Relaxed structures from a DFT study of Re on C's site in SiC (P63mc)

They can include metastable forms and reference structures, such as a clean host or a free molecule. Learned potentials proposed many of the starting structures, and made any amorphous part.

A periodic cell (C91ReSi92, atomic moments summing to 0.8 μB), relaxed in r2SCAN:
184
Lattice="1.5389 7.9964 10.0772 10.7724 7.9964 0 -9.2335 10.6619 0" pbc="T T T"
Si -0.009 5.329 -0.001
Si 3.08 5.327 0.001
Si 4.611 7.996 -0.001
Si 3.082 10.663 0
Si -4.622 13.327 0.003
Si 4.622 13.329 -0.001
Si 3.073 16.011 0.006
Re 2.364 19.038 1.496
C 1.553 2.668 1.883
C -0.005 5.335 1.886
C 3.089 5.327 1.885
C -4.615 8.002 1.885
C -1.536 8.001 1.88
C 1.549 7.996 1.882
C 4.642 7.994 1.884
C 7.76 8.022 1.857
C -6.127 10.663 1.901
C -3.07 10.671 1.884
C 0.004 10.664 1.883
C 3.082 10.657 1.885
C 6.152 10.656 1.881
C 9.164 10.751 1.894
C -4.608 13.332 1.89
C -1.524 13.347 1.883
C 1.547 13.317 1.884
C 4.637 13.293 1.885
C 7.676 13.359 1.876
C 3.131 15.889 1.909
C -3.051 16.007 1.877
C 0.063 16.031 1.864
Si 0.243 17.905 2.399
Si 1.541 4.447 2.515
Si -1.574 4.495 2.517
Si -3.081 7.122 2.507
Si 0.006 7.113 2.505
Si 3.095 7.108 2.509
Si 6.214 7.122 2.502
Si -4.6 9.774 2.527
Si -1.533 9.778 2.508
Si 1.544 9.774 2.507
Si 4.621 9.769 2.512
Si 7.688 9.784 2.512
Si 0.005 12.444 2.507
Si 3.085 12.429 2.516
Si 6.165 12.424 2.514
Si -3.063 12.453 2.516
Si 4.657 15.043 2.527
Si -4.593 15.113 2.511
Si -1.495 15.145 2.504
Si 1.555 15.086 2.521
Si -6.135 12.448 2.562
Si 10.647 9.969 2.676
Si 3.248 17.522 2.781
C 1.547 4.454 4.405
C 0 7.109 4.393
C 3.092 7.112 4.399
C -4.596 9.776 4.421
C -1.533 9.776 4.398
C 1.542 9.776 4.398
C 4.621 9.773 4.407
C 7.7 9.78 4.412
C -6.157 12.435 4.442
C -3.068 12.448 4.41
C 0.005 12.449 4.396
C 3.082 12.436 4.411
C 6.159 12.43 4.41
C 9.219 12.453 4.408
C -4.598 15.107 4.402
C -1.513 15.124 4.399
C 1.558 15.102 4.421
C 4.633 15.084 4.426
C 7.687 15.104 4.396
C -3.049 17.778 4.398
C 0.058 17.8 4.367
C 1.522 20.503 4.517
C 3.148 17.705 4.586
Si -0.009 5.332 5.013
Si -1.549 7.992 5.002
Si 1.542 7.996 5.006
Si 4.636 7.996 5.019
Si -3.061 10.669 5.034
Si 0.003 10.675 5.005
Si 3.08 10.659 5.027
Si 6.159 10.657 5.034
Si -4.606 13.334 5.042
Si -1.527 13.345 5.025
Si 1.543 13.326 5.035
Si 4.624 13.311 5.043
Si 7.686 13.334 5.034
Si -6.137 15.995 5.013
Si -3.056 16.002 5.022
Si 0.026 16.025 5.012
Si 6.162 15.991 5.04
Si -1.497 18.66 5.01
Si 1.567 18.672 5.04
Si 9.206 10.692 5.085
Si 3.1 15.937 5.118
Si 4.658 18.655 5.096
Si 3.086 21.349 5.069
C 1.521 7.99 6.894
C -3.073 10.667 6.922
C -0.006 10.684 6.88
C 3.072 10.658 6.916
C 6.153 10.66 6.923
C -4.609 13.332 6.929
C -1.534 13.339 6.915
C 1.54 13.324 6.924
C 4.615 13.318 6.931
C 7.683 13.327 6.923
C 10.753 13.315 6.887
C -6.14 15.985 6.892
C -3.07 15.999 6.913
C 0.01 16.004 6.913
C 6.148 15.992 6.925
C 9.202 15.981 6.872
C -4.614 18.656 6.912
C -1.528 18.659 6.912
C 1.551 18.666 6.937
C 3.088 21.334 6.947
C 3.082 15.964 6.98
C 4.635 18.665 6.965
C -0.02 21.334 6.956
Si -0.06 8.908 7.449
Si 3.073 8.88 7.523
Si 1.53 11.547 7.542
Si -1.538 11.561 7.547
Si 0.004 14.225 7.547
Si 9.226 14.215 7.534
Si -7.701 16.839 7.472
Si -4.613 16.879 7.539
Si -1.531 16.886 7.546
Si 7.685 16.883 7.544
Si -3.071 19.545 7.543
Si 4.615 11.542 7.555
Si 7.681 11.554 7.571
Si -3.071 14.225 7.55
Si 3.077 14.195 7.582
Si 6.15 14.215 7.559
Si 1.542 16.884 7.564
Si 4.619 16.878 7.575
Si 0.003 19.548 7.56
Si 3.085 19.553 7.57
Si 6.169 19.555 7.571
Si 1.533 22.211 7.558
Si 4.627 22.217 7.565
C 10.638 16.927 9.294
C 3.052 24.803 9.334
C 3.078 8.889 9.411
C 1.523 11.548 9.441
C 4.616 11.548 9.447
C -1.54 11.56 9.444
C -3.078 14.221 9.444
C -0.001 14.221 9.444
C 9.231 14.217 9.433
C -4.617 16.873 9.439
C -1.54 16.884 9.445
C 7.669 16.885 9.437
C -3.072 19.549 9.443
C 1.533 22.202 9.447
C 3.075 14.202 9.467
C 6.152 14.216 9.451
C 1.538 16.883 9.456
C 4.613 16.88 9.462
C 0 19.546 9.454
C 3.082 19.549 9.459
C 6.16 19.552 9.456
C -1.548 22.214 9.46
C 4.622 22.224 9.459
Si 1.328 7.943 9.7
Si -4.592 18.634 10.046
Si -0.006 10.655 10.072
Si 3.061 10.683 10.051
Si -1.542 13.334 10.067
Si 7.696 13.331 10.071
Si -3.076 15.992 10.072
Si -0.001 15.996 10.071
Si 3.076 15.989 10.076
Si 9.201 16.002 10.051
Si -1.535 18.659 10.074
Si 1.541 18.661 10.075
Si 7.696 18.66 10.071
Si -0.003 21.324 10.075
Si 3.081 21.327 10.075
Si 1.534 23.975 10.059

A periodic cell (C91ReSi92, charge +2, atomic moments summing to 0.7 μB), relaxed in r2SCAN:
184
Lattice="1.5389 7.9964 10.0772 10.7724 7.9964 0 -9.2335 10.6619 0" pbc="T T T"
Si 1.536 7.991 0.002
Si 4.609 7.992 0.003
Si 0.002 10.659 0.005
Si 3.078 10.658 0.006
Si -4.614 13.326 0.001
Si -1.541 13.325 0.003
Si 1.54 13.324 0.004
Si 4.622 13.32 0.001
Re 2.31 19.043 1.508
C 1.535 2.588 1.861
C -0.009 5.322 1.887
C 3.074 5.3 1.887
C -4.619 7.998 1.886
C -1.538 7.993 1.887
C 1.543 7.987 1.888
C 4.629 7.982 1.89
C 7.736 8.017 1.868
C -6.158 10.666 1.887
C -3.079 10.667 1.886
C -0.001 10.66 1.89
C 3.075 10.652 1.891
C 6.145 10.653 1.886
C 9.16 10.737 1.882
C -4.607 13.326 1.89
C -1.527 13.341 1.887
C 1.543 13.319 1.889
C 4.624 13.295 1.887
C 7.669 13.35 1.88
C 3.115 15.907 1.889
C -3.061 16 1.882
C 0.047 16.022 1.874
Si 1.524 4.443 2.525
Si -1.582 4.499 2.521
Si -3.081 7.116 2.515
Si 0.004 7.109 2.514
Si 3.081 7.097 2.517
Si 6.188 7.112 2.513
Si -4.59 9.761 2.532
Si -1.535 9.77 2.516
Si 1.538 9.766 2.516
Si 4.61 9.763 2.519
Si 7.67 9.779 2.523
Si -3.061 12.446 2.523
Si 0.002 12.438 2.515
Si 3.077 12.424 2.523
Si 6.155 12.423 2.521
Si 4.658 15.04 2.528
Si -4.597 15.105 2.518
Si -1.514 15.128 2.516
Si 1.543 15.082 2.53
Si 0.13 17.852 2.462
Si -6.112 12.446 2.565
Si 10.626 10.031 2.714
Si 3.315 17.502 2.777
C 1.542 4.437 4.407
C -0.003 7.102 4.405
C 3.083 7.103 4.41
C -4.607 9.774 4.42
C -1.538 9.771 4.404
C 1.538 9.769 4.41
C 4.616 9.769 4.413
C 7.696 9.777 4.417
C -6.156 12.433 4.439
C -3.071 12.441 4.414
C 0.002 12.445 4.403
C 3.078 12.434 4.417
C 6.155 12.43 4.414
C 9.218 12.445 4.412
C -4.602 15.101 4.407
C -1.52 15.116 4.407
C 1.553 15.102 4.423
C 4.624 15.088 4.423
C 7.685 15.101 4.403
C -3.059 17.773 4.407
C 0.04 17.791 4.389
C 1.526 20.483 4.52
C 3.129 17.725 4.562
Si -0.012 5.327 5.022
Si -1.551 7.99 5.012
Si 1.536 7.992 5.014
Si 4.628 7.993 5.023
Si -3.065 10.665 5.039
Si -0.002 10.672 5.011
Si 3.076 10.657 5.028
Si 6.151 10.657 5.038
Si -4.601 13.33 5.048
Si -1.53 13.337 5.032
Si 1.539 13.321 5.039
Si 4.619 13.31 5.045
Si 7.681 13.331 5.041
Si -6.139 15.987 5.017
Si -3.061 15.996 5.029
Si 0.016 16.007 5.029
Si 6.158 15.987 5.046
Si -1.517 18.659 5.027
Si 9.194 10.689 5.095
Si 3.09 15.935 5.115
Si 1.549 18.66 5.063
Si 4.658 18.66 5.101
Si 3.094 21.342 5.082
C 1.521 7.989 6.923
C -3.077 10.662 6.925
C -0.009 10.682 6.891
C 3.072 10.659 6.924
C 6.153 10.658 6.927
C -4.61 13.326 6.932
C -1.538 13.335 6.921
C 1.539 13.326 6.927
C 4.614 13.32 6.932
C 7.686 13.325 6.928
C 10.758 13.312 6.903
C -6.142 15.978 6.901
C -3.071 15.994 6.918
C 0.007 15.999 6.921
C 6.148 15.989 6.929
C 9.205 15.981 6.889
C -4.614 18.653 6.92
C -1.53 18.656 6.92
C 1.547 18.661 6.943
C 3.08 15.971 6.974
C 4.63 18.661 6.964
C -0.015 21.329 6.959
C 3.086 21.327 6.951
Si -0.065 8.914 7.458
Si 3.082 8.884 7.504
Si -1.546 11.561 7.548
Si 1.528 11.553 7.54
Si 9.224 14.213 7.543
Si -7.695 16.83 7.478
Si -4.61 16.872 7.538
Si -3.069 19.545 7.545
Si 4.619 11.547 7.551
Si 7.682 11.554 7.573
Si -3.074 14.22 7.554
Si 0 14.22 7.553
Si 3.076 14.198 7.579
Si 6.15 14.213 7.562
Si -1.533 16.881 7.553
Si 1.539 16.879 7.572
Si 4.619 16.875 7.58
Si 7.682 16.88 7.551
Si 0 19.544 7.569
Si 3.084 19.547 7.578
Si 6.167 19.549 7.574
Si 1.534 22.207 7.566
Si 4.628 22.206 7.566
C 10.662 16.93 9.333
C 3.084 8.889 9.431
C 1.526 11.549 9.441
C 4.622 11.549 9.447
C -1.548 11.559 9.446
C -3.082 14.218 9.448
C -0.004 14.217 9.45
C 9.235 14.217 9.441
C -4.615 16.872 9.439
C 7.675 16.88 9.445
C -3.07 19.548 9.446
C 3.072 24.808 9.375
C 3.075 14.203 9.467
C 6.153 14.213 9.456
C -1.539 16.881 9.45
C 1.538 16.879 9.461
C 4.613 16.877 9.465
C 0.001 19.545 9.459
C 3.079 19.546 9.464
C 6.156 19.545 9.46
C -1.544 22.213 9.462
C 1.537 22.206 9.455
C 4.622 22.212 9.459
Si 1.385 7.959 9.588
Si 3.073 10.699 10.025
Si -4.576 18.631 10.034
Si -0.016 10.678 10.059
Si -1.546 13.334 10.069
Si 1.529 13.331 10.073
Si 4.618 13.325 10.076
Si 7.694 13.328 10.075
Si -3.07 15.986 10.071
Si 0 15.992 10.076
Si 9.201 15.994 10.06
Si -1.53 18.654 10.075
Si 7.69 18.656 10.075
Si 1.527 23.974 10.07
Si 4.632 23.98 10.067

A periodic cell (C47ReSi48, charge +3), relaxed in r2SCAN:
96
Lattice="0 0 10.0772 9.2335 5.3309 0 0 10.6619 0" pbc="T T T"
Si 1.535 2.696 0.01
Si 3.068 5.334 0.008
Si 1.541 7.979 0.015
Si 4.598 7.994 0.012
Si 3.085 10.649 0.014
Si 6.138 10.649 0.009
Si 9.229 10.666 0.01
Si 4.599 13.31 0.01
Si 7.653 13.296 0.011
Re 8.558 5.714 1.404
C 1.597 2.73 1.904
C 0.011 5.314 1.898
C 6.232 5.347 1.864
C 3.116 5.356 1.893
C 7.704 7.903 1.862
C 1.498 8.001 1.893
C 4.6 7.991 1.899
C 6.139 10.593 1.893
C 3.042 10.674 1.893
C 7.653 13.221 1.907
C 4.625 13.308 1.899
Si 4.614 4.408 2.54
Si 1.579 4.492 2.542
Si 3.063 7.127 2.534
Si 1.444 9.811 2.502
Si 4.581 9.753 2.533
Si 7.708 9.769 2.54
Si 3.086 12.438 2.543
Si 6.12 12.355 2.544
Si 9.225 12.408 2.542
Si 6.116 7.115 2.563
Si 0.122 2.036 2.735
Si 7.519 14.847 2.736
C 3.066 1.777 4.43
C 4.609 4.437 4.421
C 1.538 4.452 4.427
C 3.063 7.111 4.419
C 6.147 7.098 4.439
C 1.502 9.781 4.416
C 4.594 9.762 4.418
C 7.682 9.76 4.421
C 6.134 12.412 4.429
C 9.215 12.427 4.43
C 0.003 1.812 4.537
C 7.653 15.063 4.537
Si 1.524 7.99 5.03
Si 3.064 10.656 5.03
Si 1.573 2.701 5.089
Si 3.071 5.342 5.052
Si 6.114 5.33 5.082
Si 4.593 7.996 5.054
Si 7.663 8.012 5.082
Si 6.131 10.641 5.051
Si 9.227 10.654 5.055
Si 4.607 13.316 5.056
Si 7.669 13.26 5.089
Si 9.226 15.984 5.057
C 1.545 2.692 6.948
C 4.606 2.659 6.939
C 3.071 5.33 6.935
C 1.537 7.981 6.919
C 4.599 7.993 6.937
C 6.143 10.647 6.935
C 3.08 10.651 6.918
C 9.222 10.654 6.939
C 7.663 13.289 6.949
C 6.128 5.322 6.956
C 7.677 8.004 6.956
C 9.228 15.983 7.001
Si 1.603 0.931 7.499
Si 7.64 6.237 7.509
Si 9.217 14.123 7.5
Si 3.088 3.567 7.58
Si 1.533 6.205 7.565
Si 4.589 6.226 7.569
Si 3.066 8.879 7.564
Si 6.124 8.886 7.57
Si 9.23 8.893 7.569
Si 4.616 11.544 7.565
Si 7.678 11.516 7.581
Si 6.136 14.196 7.569
C 1.59 0.93 9.417
C 7.645 6.238 9.438
Si 0.061 10.617 9.361
C 9.211 14.137 9.421
C 3.076 3.559 9.473
C 1.532 6.215 9.462
C 4.594 6.224 9.46
C 3.06 8.883 9.463
C 6.129 8.884 9.459
C 9.23 8.889 9.461
C 4.608 11.541 9.463
C 7.68 11.531 9.473
C 6.14 14.2 9.461
Si 6.091 5.302 10.034
Si 7.675 8.048 10.033

A periodic cell (C47ReSi48, charge +1, atomic moments summing to 1.5 μB), relaxed in r2SCAN:
96
Lattice="0 0 10.0772 9.2335 5.3309 0 0 10.6619 0" pbc="T T T"
Si 0.01 10.645 0.173
C 1.613 2.765 1.84
C 6.033 5.313 1.84
C 1.612 7.865 1.838
C 7.635 8.093 1.839
C 3.219 10.644 1.839
C 7.636 13.199 1.839
C 0.009 5.333 1.867
C 3.086 5.316 1.854
C 4.641 7.971 1.867
C 6.164 10.644 1.854
C 4.608 13.301 1.866
Si 0.009 2.171 2.45
Si 1.902 9.552 2.449
Si 7.357 14.888 2.447
Si 4.554 4.405 2.502
Si 1.565 4.499 2.502
Si 3.138 7.04 2.502
Si 0.005 7.1 2.498
Si 6.169 7.085 2.498
Si 4.697 9.736 2.501
Si 7.684 9.828 2.503
Si 3.075 12.416 2.498
Si 6.11 12.372 2.502
Re 0.013 10.649 2.775
C 0.008 1.779 4.392
C 1.549 4.435 4.395
C 4.615 4.423 4.395
C 0.008 7.095 4.388
C 3.092 7.085 4.395
C 6.166 7.089 4.388
C 1.563 9.747 4.391
C 4.634 9.754 4.394
C 7.7 9.766 4.395
C 3.082 12.421 4.389
C 6.157 12.416 4.395
C 7.685 15.078 4.387
Si 1.566 2.657 5.027
Si 0.009 5.315 5.019
Si 3.086 5.314 5.03
Si 6.148 5.326 5.026
Si 1.545 7.96 5.027
Si 4.626 7.98 5.019
Si 7.684 7.987 5.027
Si 6.164 10.645 5.03
Si 3.103 10.658 5.027
Si 4.625 13.311 5.02
Si 7.705 13.291 5.026
Si 0.008 10.645 5.156
C 1.549 2.645 6.915
C 0.009 5.314 6.899
C 3.087 5.314 6.905
C 6.168 5.317 6.915
C 1.544 7.981 6.915
C 4.626 7.979 6.899
C 7.703 7.975 6.915
C 3.084 10.648 6.915
C 6.165 10.645 6.905
C 4.626 13.311 6.9
C 7.708 13.312 6.915
C 0.01 10.645 6.978
Si 0.01 3.541 7.535
Si 3.094 3.54 7.534
Si 1.548 6.196 7.533
Si 4.622 6.207 7.533
Si 3.092 8.867 7.535
Si 6.16 8.871 7.533
Si 4.632 11.538 7.533
Si 7.705 11.528 7.533
Si 6.163 14.198 7.535
Si 7.696 6.208 7.587
Si 0.01 8.858 7.587
Si 1.559 11.539 7.588
C 0.009 3.541 9.428
C 3.099 3.544 9.42
C 1.549 6.192 9.419
C 4.618 6.21 9.42
C 3.09 8.867 9.428
C 6.155 8.874 9.419
C 4.637 11.54 9.419
C 7.706 11.523 9.42
C 6.163 14.198 9.428
C 7.705 6.203 9.488
C 0.01 8.868 9.488
C 1.551 11.535 9.488
Si 1.561 2.67 10.039
Si 3.087 5.314 10.043
Si 6.141 5.315 10.039
Si 1.559 7.958 10.038
Si 7.69 8 10.038
Si 3.112 10.646 10.039
Si 6.165 10.645 10.043
Si 4.625 13.31 10.05
Si 7.693 13.289 10.039
Si 0.009 5.316 10.05
Si 4.627 7.98 10.05

A periodic cell (C47ReSi48, charge +2, atomic moments summing to 0.7 μB), relaxed in r2SCAN:
96
Lattice="0 0 10.0772 9.2335 5.3309 0 0 10.6619 0" pbc="T T T"
Si 0.006 0.013 0.122
C 1.624 2.797 1.838
C 6.038 5.351 1.848
C 3.212 10.687 1.84
C 7.639 13.221 1.845
C 4.613 2.674 1.868
C 0.005 5.357 1.869
C 3.077 5.362 1.855
C 1.581 7.928 1.851
C 4.632 8.005 1.868
C 7.649 8.083 1.852
C 6.165 10.658 1.856
Si 3.086 1.795 2.5
Si 0.045 2.21 2.471
Si 7.297 4.214 2.491
Si 4.544 4.443 2.509
Si 1.563 4.534 2.505
Si 3.124 7.085 2.51
Si 6.152 7.119 2.509
Si 1.906 9.614 2.464
Si 4.69 9.765 2.505
Si 7.687 9.843 2.511
Si 6.106 12.388 2.508
Si 9.23 12.448 2.507
Re 9.197 5.336 2.789
C 0.008 1.78 4.38
C 3.082 1.794 4.387
C 7.667 4.438 4.396
C 1.539 4.46 4.397
C 4.605 4.456 4.4
C 3.074 7.123 4.399
C 6.15 7.118 4.394
C 1.524 9.803 4.373
C 4.616 9.784 4.396
C 7.693 9.784 4.4
C 6.149 12.439 4.399
C 9.226 12.448 4.393
Si 1.571 2.684 5.031
Si 4.621 2.681 5.027
Si -0.001 5.337 5.028
Si 3.073 5.348 5.037
Si 6.127 5.36 5.04
Si 1.522 7.987 5.024
Si 4.61 8.012 5.028
Si 7.667 8.009 5.027
Si 3.094 10.702 5.027
Si 6.153 10.668 5.037
Si 7.693 13.305 5.04
Si 9.219 5.341 5.172
C 1.54 2.674 6.913
C 4.618 2.679 6.903
C 0.001 5.343 6.905
C 3.077 5.347 6.909
C 6.158 5.346 6.921
C 1.533 8.019 6.91
C 4.617 8.01 6.905
C 7.7 8.001 6.912
C 3.072 10.678 6.911
C 6.157 10.672 6.909
C 7.697 13.34 6.921
C 9.231 5.343 6.985
Si 0.003 3.571 7.537
Si 3.087 3.572 7.535
Si 6.153 3.565 7.54
Si 1.539 6.23 7.535
Si 4.612 6.238 7.539
Si 3.083 8.898 7.536
Si 6.153 8.898 7.536
Si 4.625 11.568 7.534
Si 7.697 11.554 7.538
Si 1.552 0.91 7.584
Si 7.684 6.238 7.586
Si -0.001 8.885 7.586
C 0.006 3.569 9.431
C 3.094 3.576 9.422
C 6.159 3.567 9.433
C 1.541 6.229 9.424
C 4.614 6.24 9.426
C 3.083 8.899 9.43
C 6.155 8.899 9.425
C 4.632 11.57 9.421
C 7.7 11.553 9.425
C 1.547 0.906 9.485
C 7.698 6.232 9.488
C 0.002 8.897 9.487
Si 1.559 2.703 10.035
Si 4.62 2.679 10.049
Si 3.08 5.35 10.042
Si 6.136 5.343 10.04
Si 1.551 7.996 10.039
Si 4.621 8.01 10.05
Si 7.691 8.025 10.04
Si 3.109 10.678 10.035
Si 6.161 10.672 10.042
Si 7.685 13.32 10.039
Si 0.004 5.346 10.05

A periodic cell (C47ReSi48, charge +2, atomic moments summing to 0.9 μB), relaxed in r2SCAN:
96
Lattice="0 0 10.0772 9.2335 5.3309 0 0 10.6619 0" pbc="T T T"
Si 1.526 2.692 0.047
Si 0.002 5.339 0.03
Si 3.078 5.332 0.025
Si 1.547 7.984 0.028
Si 4.614 7.993 0.028
Si 7.694 8.04 0.019
Si 3.084 10.643 0.039
Si 6.143 10.652 0.03
Si 4.603 13.314 0.027
Si 7.665 13.307 0.036
Re 8.729 5.585 1.246
C 1.59 2.735 1.934
C 0.019 5.325 1.914
C 3.124 5.356 1.908
C 6.249 5.355 1.889
C 1.524 7.996 1.907
C 4.616 7.993 1.91
C 7.681 8.026 1.915
C 6.132 10.63 1.91
C 3.062 10.671 1.913
C 7.659 13.222 1.93
C 4.627 13.324 1.912
Si 3.085 1.786 2.548
Si 4.642 4.429 2.538
Si 0.003 7.083 2.545
Si 3.079 7.123 2.535
Si 1.447 9.814 2.478
Si 4.596 9.761 2.541
Si 7.692 9.802 2.545
Si 6.122 12.378 2.55
Si 0.062 1.949 2.647
Si 1.581 4.487 2.552
Si 6.159 7.132 2.56
Si 7.623 14.901 2.694
C 3.075 1.779 4.44
C 4.62 4.44 4.426
C 1.545 4.454 4.441
C 3.079 7.109 4.425
C 6.16 7.103 4.446
C 1.517 9.781 4.417
C 4.607 9.765 4.432
C 7.691 9.78 4.435
C 6.138 12.42 4.438
C 9.228 12.432 4.437
C 0.006 1.803 4.508
C 7.672 15.068 4.532
Si 1.541 7.991 5.026
Si 0.002 10.658 5.044
Si 3.074 10.658 5.032
Si 1.562 2.691 5.073
Si 0.001 5.329 5.063
Si 3.082 5.339 5.055
Si 6.131 5.33 5.072
Si 4.609 7.995 5.057
Si 7.681 8.019 5.067
Si 6.143 10.65 5.061
Si 4.614 13.322 5.061
Si 7.676 13.271 5.078
C 3.082 5.326 6.944
C 1.558 7.969 6.914
C 4.609 7.993 6.946
C 7.685 8.016 6.949
C 3.094 10.652 6.928
C 6.148 10.65 6.948
C 4.613 13.323 6.949
C 7.661 13.279 6.943
C 1.55 2.694 6.951
C 6.131 5.322 6.952
C 9.231 10.655 6.951
C 0.005 10.643 7.072
Si 1.647 0.953 7.522
Si 7.606 6.269 7.517
Si 9.226 14.052 7.5
Si 0.001 3.563 7.588
Si 3.095 3.567 7.595
Si 1.546 6.197 7.579
Si 4.596 6.225 7.585
Si 3.078 8.877 7.578
Si 6.134 8.89 7.587
Si 4.628 11.547 7.582
Si 7.683 11.512 7.598
Si 6.144 14.199 7.582
Si 0.04 10.598 9.105
C 7.662 6.242 9.425
C 9.219 14.124 9.405
C 1.563 0.911 9.468
C 0 3.562 9.478
C 3.073 3.553 9.486
C 1.544 6.216 9.473
C 4.612 6.218 9.474
C 3.071 8.881 9.473
C 6.147 8.882 9.475
C 4.607 11.542 9.475
C 7.683 11.537 9.488
C 6.146 14.202 9.474
Si 6.126 5.306 10.067

A periodic cell (C47ReSi48, charge +1, atomic moments summing to 1.5 μB), relaxed in r2SCAN:
96
Lattice="0 0 10.0772 9.2335 5.3309 0 0 10.6619 0" pbc="T T T"
Si 4.614 2.664 0.001
Si 3.074 5.323 0.004
Si 4.609 7.985 0.005
Si 6.146 10.662 0.004
Si 9.22 10.661 0.005
Re 0.773 11.104 1.564
C 1.539 2.666 1.894
C 4.627 2.671 1.884
C 3.104 5.29 1.888
C 6.206 5.352 1.87
C 1.582 7.87 1.893
C 4.605 7.995 1.893
C 7.607 8.097 1.893
C 3.079 10.662 1.894
C 6.133 10.705 1.888
C 9.227 10.653 1.894
C 7.738 13.36 1.87
Si 7.876 4.547 2.429
Si 4.663 4.436 2.513
Si 1.546 4.45 2.531
Si 3.116 7.035 2.527
Si 0 7.087 2.522
Si 6.138 7.118 2.522
Si 4.627 9.776 2.531
Si 7.651 9.841 2.528
Si 6.173 12.483 2.513
Si 3.105 1.793 2.565
Si 9.085 7.419 2.728
Si 1.732 9.489 2.729
C 3.072 1.773 4.442
C 1.548 4.449 4.421
C 4.63 4.438 4.402
C 7.732 4.464 4.367
C 0.009 7.105 4.415
C 3.094 7.09 4.419
C 6.158 7.117 4.415
C 4.626 9.778 4.421
C 7.687 9.796 4.419
C 6.158 12.453 4.402
C 9.214 7.176 4.536
C 1.588 9.722 4.536
Si 0.01 0.005 5.026
Si 4.627 2.671 5.042
Si 0.001 5.335 5.046
Si 3.096 5.321 5.043
Si 6.173 5.327 5.001
Si 4.621 7.995 5.045
Si 6.156 10.683 5.043
Si 7.7 13.344 5.001
Si 1.552 2.692 5.084
Si 1.558 7.938 5.088
Si 7.654 8.041 5.088
Si 3.107 10.66 5.084
C 4.614 2.663 6.927
C 3.076 5.318 6.929
C 6.138 5.32 6.885
C 9.221 5.323 6.924
C 1.548 7.958 6.943
C 4.609 7.994 6.931
C 7.666 8.023 6.943
C 6.143 10.666 6.929
C 9.228 10.656 6.931
C 7.677 13.317 6.885
C 1.537 2.667 6.96
C 3.079 10.659 6.959
Si 1.534 0.885 7.547
Si 6.154 3.553 7.541
Si 4.61 6.212 7.549
Si 7.643 6.237 7.486
Si 7.685 11.547 7.549
Si 9.223 14.162 7.486
Si 3.085 3.551 7.568
Si 1.538 6.192 7.575
Si 3.074 8.871 7.565
Si 6.132 8.897 7.575
Si 9.22 8.887 7.566
Si 4.618 11.557 7.568
C 6.151 3.551 9.442
C 4.598 6.215 9.446
C 7.6 6.248 9.354
C 7.681 11.536 9.447
C 9.211 14.12 9.354
C 1.536 0.887 9.453
C 3.079 3.551 9.457
C 1.533 6.202 9.465
C 3.069 8.87 9.458
C 6.138 8.889 9.465
C 9.216 8.884 9.458
C 4.615 11.553 9.457
Si 9.079 5.242 9.698
Si 1.527 2.698 10.054
Si 6.127 5.329 10.065
Si 1.534 7.982 10.075
Si 7.679 7.999 10.075
Si 3.1 10.635 10.053
Si 7.678 13.304 10.065

A periodic cell (C47ReSi48, charge +3), relaxed in HSE06:
96
Lattice="0 0 10.0772 9.2335 5.3309 0 0 10.6619 0" pbc="T T T"
Si 1.526 2.707 0.044
Si 3.068 5.341 0.022
Si 1.544 7.997 0.042
Si 4.606 7.997 0.023
Si 3.076 10.649 0.041
Si 6.139 10.656 0.022
Si 9.231 10.675 0.022
Si 4.599 13.315 0.022
Si 7.647 13.31 0.045
Re 8.636 5.671 1.215
C 1.607 2.722 1.934
C 0.028 5.305 1.908
C 6.291 5.348 1.856
C 3.136 5.354 1.907
C 7.742 7.857 1.855
C 1.515 8.003 1.918
C 4.621 7.987 1.908
C 6.159 10.587 1.906
C 3.055 10.669 1.917
C 7.672 13.228 1.935
C 4.647 13.307 1.909
Si 4.655 4.413 2.53
Si 3.081 7.124 2.545
Si 7.732 9.742 2.53
Si 1.452 9.816 2.506
Si 4.599 9.75 2.544
Si 1.595 4.481 2.554
Si 0.005 7.068 2.553
Si 6.149 7.104 2.554
Si 3.107 12.443 2.553
Si 6.144 12.358 2.555
Si 0.139 1.916 2.702
Si 7.635 14.903 2.701
C 1.548 4.45 4.439
C 4.624 4.436 4.414
C 3.076 7.11 4.433
C 6.161 7.098 4.436
C 1.513 9.782 4.435
C 4.608 9.764 4.432
C 7.698 9.759 4.413
C 3.081 12.439 4.442
C 6.148 12.417 4.44
C 9.229 12.426 4.442
C 0.016 1.793 4.533
C 7.683 15.072 4.532
Si 1.536 7.988 5.039
Si 3.079 10.66 5.039
Si 1.578 2.695 5.085
Si 0.003 5.321 5.06
Si 3.084 5.337 5.053
Si 6.128 5.327 5.064
Si 4.608 7.995 5.057
Si 7.679 8.012 5.065
Si 6.149 10.644 5.053
Si 0.005 10.653 5.076
Si 4.621 13.32 5.06
Si 7.683 13.27 5.085
C 4.612 2.664 6.948
C 3.077 5.331 6.941
C 6.121 5.321 6.941
C 1.543 7.982 6.939
C 4.604 7.998 6.944
C 7.681 8.021 6.941
C 3.089 10.656 6.938
C 6.15 10.654 6.941
C 9.227 10.658 6.947
C 1.552 2.701 6.957
C 7.666 13.29 6.958
C 9.232 15.988 7.084
Si 1.648 0.965 7.524
Si 7.583 6.277 7.499
Si 9.217 14.078 7.526
Si 0 3.568 7.579
Si 3.097 3.574 7.595
Si 1.54 6.201 7.579
Si 4.588 6.231 7.576
Si 3.074 8.882 7.584
Si 6.127 8.896 7.577
Si 7.682 11.516 7.595
Si 4.629 11.551 7.579
Si 6.138 14.201 7.579
Si 0.015 10.651 9.084
C 7.627 6.254 9.398
C 1.537 0.922 9.494
C 3.071 3.561 9.487
C 1.53 6.232 9.475
C 4.595 6.227 9.466
C 3.062 8.89 9.479
C 6.134 8.893 9.465
C 9.231 8.898 9.469
C 4.599 11.545 9.475
C 7.682 11.546 9.487
C 6.139 14.204 9.468
C 9.198 14.199 9.499
Si 6.099 5.308 10.038
Si 7.681 8.048 10.038
